Relaxed structures: Cs2ThI6

Films of Cs2ThI6 with (0001) faces were cut to different thicknesses. Each has the bulk's composition, and bare surfaces. Indices refer to the conventional cell of the ordered crystal (P-3m1). The in-plane lattice was held at the bulk's, and all atoms relaxed.

Cs2ThI6 (P-3m1), relaxed in r2SCAN+D4:
{"group": "P-3m1", "cell": {"a": 8.501, "c": 6.921}, "sites": [["Cs", "2d", "1/3", "2/3", 0.2418], ["I", "6i", 0.1718, 0.3436, 0.7501], ["Th", "1a", 0, 0, 0]]}

The (0001) surface of Cs2ThI6 (P-3m1), 6.8 Å film, relaxed in HSE06:
9
Lattice="8.6162 0 0 -4.3081 7.4618 0 0 0 16.448" pbc="T T F"
I 2.162 1.248 6.446
I 6.454 1.248 6.446
I 4.308 4.965 6.446
Cs 0 4.975 6.879
Th 0 0 8.224
Cs 4.308 2.487 9.569
I 0 2.497 10.002
I -2.146 6.213 10.002
I 2.146 6.213 10.002

The (0001) surface of Cs2ThI6 (P-3m1), 6.8 Å film, relaxed in PBEsol:
9
Lattice="8.3663 0 0 -4.1831 7.2454 0 0 0 16.448" pbc="T T F"
I 2.142 1.237 6.454
I 6.224 1.237 6.454
I 4.183 4.772 6.454
Cs 0 4.83 6.898
Th 0 0 8.224
Cs 4.183 2.415 9.55
I 0 2.474 9.994
I -2.041 6.009 9.994
I 2.041 6.009 9.994

The (0001) surface of Cs2ThI6 (P-3m1), 6.8 Å film, relaxed in r2SCAN:
9
Lattice="8.5673 0 0 -4.2836 7.4195 0 0 0 16.448" pbc="T T F"
I 2.168 1.252 6.439
I 6.399 1.252 6.439
I 4.284 4.916 6.439
Cs 0 4.946 6.857
Th 0 0 8.224
Cs 4.284 2.473 9.591
I 0 2.504 10.009
I -2.115 6.168 10.009
I 2.115 6.168 10.009

The (0001) surface of Cs2ThI6 (P-3m1), 6.8 Å film, relaxed in r2SCAN+D4:
9
Lattice="8.5008 0 0 -4.2504 7.3619 0 0 0 16.448" pbc="T T F"
I 2.163 1.249 6.437
I 6.338 1.249 6.437
I 4.25 4.864 6.437
Cs 0 4.908 6.835
Th 0 0 8.224
Cs 4.25 2.454 9.613
I 0 2.498 10.011
I -2.087 6.113 10.011
I 2.087 6.113 10.011

The (0001) surface of Cs2ThI6 (P-3m1), 13.7 Å film, relaxed in HSE06:
18
Lattice="8.6162 0 0 -4.3081 7.4618 0 0 0 23.2877" pbc="T T F"
I 2.173 1.255 6.29
I 6.443 1.255 6.29
I 4.308 4.953 6.29
Cs 0 4.975 6.673
Th 0 0 8.03
Cs 4.308 2.487 9.644
I 0 2.511 9.803
I -2.134 6.206 9.803
I 2.134 6.206 9.803
I 2.174 1.255 13.485
I 6.442 1.255 13.485
I 4.308 4.951 13.485
Cs 0 4.975 13.644
Th 0 0 15.258
Cs 4.308 2.487 16.615
I 0 2.509 16.997
I -2.135 6.207 16.997
I 2.135 6.207 16.997

The (0001) surface of Cs2ThI6 (P-3m1), 13.7 Å film, relaxed in PBEsol:
18
Lattice="8.3663 0 0 -4.1831 7.2454 0 0 0 23.2877" pbc="T T F"
I 2.157 1.245 6.462
I 6.209 1.245 6.462
I 4.183 4.755 6.462
Cs 0 4.83 6.854
Th 0 0 8.186
Cs 4.183 2.415 9.791
I 0 2.483 9.956
I -2.033 6.004 9.956
I 2.033 6.004 9.956
I 2.15 1.241 13.332
I 6.216 1.241 13.332
I 4.183 4.763 13.332
Cs 0 4.83 13.497
Th 0 0 15.101
Cs 4.183 2.415 16.434
I 0 2.491 16.826
I -2.026 6 16.826
I 2.026 6 16.826

The (0001) surface of Cs2ThI6 (P-3m1), 13.7 Å film, relaxed in r2SCAN:
18
Lattice="8.5673 0 0 -4.2836 7.4195 0 0 0 23.2877" pbc="T T F"
I 2.181 1.259 6.359
I 6.386 1.259 6.359
I 4.284 4.901 6.359
Cs 0 4.946 6.717
Th 0 0 8.101
Cs 4.284 2.473 9.774
I 0 2.52 9.879
I -2.101 6.159 9.879
I 2.101 6.159 9.879
I 2.183 1.26 13.409
I 6.385 1.26 13.409
I 4.284 4.899 13.409
Cs 0 4.946 13.514
Th 0 0 15.187
Cs 4.284 2.473 16.57
I 0 2.519 16.929
I -2.102 6.16 16.929
I 2.102 6.16 16.929

The (0001) surface of Cs2ThI6 (P-3m1), 13.7 Å film, relaxed in r2SCAN+D4:
18
Lattice="8.5008 0 0 -4.2504 7.3619 0 0 0 23.2877" pbc="T T F"
I 2.176 1.256 6.399
I 6.325 1.256 6.399
I 4.25 4.849 6.399
Cs 0 4.908 6.739
Th 0 0 8.143
Cs 4.25 2.454 9.818
I 0 2.516 9.917
I -2.072 6.104 9.917
I 2.072 6.104 9.917
I 2.179 1.258 13.371
I 6.322 1.258 13.371
I 4.25 4.846 13.371
Cs 0 4.908 13.47
Th 0 0 15.145
Cs 4.25 2.454 16.548
I 0 2.513 16.889
I -2.074 6.106 16.889
I 2.074 6.106 16.889

The (0001) surface of Cs2ThI6 (P-3m1), 20.5 Å film, relaxed in HSE06:
27
Lattice="8.6162 0 0 -4.3081 7.4618 0 0 0 30.1275" pbc="T T F"
I 2.174 1.255 6.192
I 6.442 1.255 6.192
I 4.308 4.952 6.192
Cs 0 4.975 6.573
Th 0 0 7.927
Cs 4.308 2.487 9.564
I 0 2.512 9.697
I -2.133 6.206 9.697
I 2.133 6.206 9.697
I 2.188 1.263 13.338
I 6.428 1.263 13.338
I 4.308 4.935 13.338
Cs 0 4.975 13.439
Th 0 0 15.064
Cs 4.308 2.487 16.688
I 0 2.527 16.789
I -2.12 6.198 16.789
I 2.12 6.198 16.789
I 2.175 1.256 20.43
I 6.441 1.256 20.43
I 4.308 4.95 20.43
Cs 0 4.975 20.563
Th 0 0 22.201
Cs 4.308 2.487 23.554
I 0 2.51 23.935
I -2.134 6.207 23.935
I 2.134 6.207 23.935

The (0001) surface of Cs2ThI6 (P-3m1), 20.5 Å film, relaxed in PBEsol:
27
Lattice="8.3663 0 0 -4.1831 7.2454 0 0 0 30.1275" pbc="T T F"
I 2.157 1.245 6.483
I 6.209 1.245 6.483
I 4.183 4.755 6.483
Cs 0 4.83 6.876
Th 0 0 8.207
Cs 4.183 2.415 9.828
I 0 2.482 9.978
I -2.033 6.004 9.978
I 2.034 6.004 9.978
I 2.165 1.25 13.341
I 6.201 1.25 13.341
I 4.183 4.746 13.341
Cs 0 4.83 13.459
Th 0 0 15.064
Cs 4.183 2.415 16.669
I 0 2.5 16.787
I -2.018 5.996 16.787
I 2.018 5.996 16.787
I 2.15 1.241 20.15
I 6.217 1.241 20.15
I 4.183 4.763 20.15
Cs 0 4.83 20.3
Th 0 0 21.921
Cs 4.183 2.415 23.252
I 0 2.491 23.644
I -2.026 6 23.644
I 2.026 6 23.644

The (0001) surface of Cs2ThI6 (P-3m1), 20.5 Å film, relaxed in r2SCAN:
27
Lattice="8.5673 0 0 -4.2836 7.4195 0 0 0 30.1275" pbc="T T F"
I 2.182 1.26 6.273
I 6.386 1.26 6.273
I 4.284 4.9 6.273
Cs 0 4.946 6.632
Th 0 0 8.014
Cs 4.284 2.473 9.695
I 0 2.52 9.793
I -2.101 6.159 9.793
I 2.101 6.159 9.793
I 2.196 1.268 13.33
I 6.372 1.268 13.33
I 4.284 4.884 13.33
Cs 0 4.946 13.389
Th 0 0 15.064
Cs 4.284 2.473 16.738
I 0 2.535 16.797
I -2.088 6.152 16.797
I 2.088 6.152 16.797
I 2.182 1.26 20.335
I 6.385 1.26 20.335
I 4.284 4.899 20.335
Cs 0 4.946 20.432
Th 0 0 22.113
Cs 4.284 2.473 23.495
I 0 2.519 23.854
I -2.102 6.16 23.854
I 2.102 6.16 23.854

The (0001) surface of Cs2ThI6 (P-3m1), 20.5 Å film, relaxed in r2SCAN+D4:
27
Lattice="8.5008 0 0 -4.2504 7.3619 0 0 0 30.1275" pbc="T T F"
I 2.176 1.257 6.359
I 6.324 1.257 6.359
I 4.25 4.849 6.359
Cs 0 4.908 6.7
Th 0 0 8.101
Cs 4.25 2.454 9.781
I 0 2.515 9.876
I -2.072 6.104 9.876
I 2.072 6.104 9.876
I 2.192 1.265 13.334
I 6.309 1.265 13.334
I 4.25 4.831 13.334
Cs 0 4.908 13.395
Th 0 0 15.064
Cs 4.25 2.454 16.732
I 0 2.531 16.794
I -2.059 6.097 16.794
I 2.059 6.097 16.794
I 2.178 1.257 20.251
I 6.323 1.257 20.251
I 4.25 4.847 20.251
Cs 0 4.908 20.347
Th 0 0 22.026
Cs 4.25 2.454 23.427
I 0 2.513 23.769
I -2.074 6.105 23.769
I 2.074 6.105 23.769
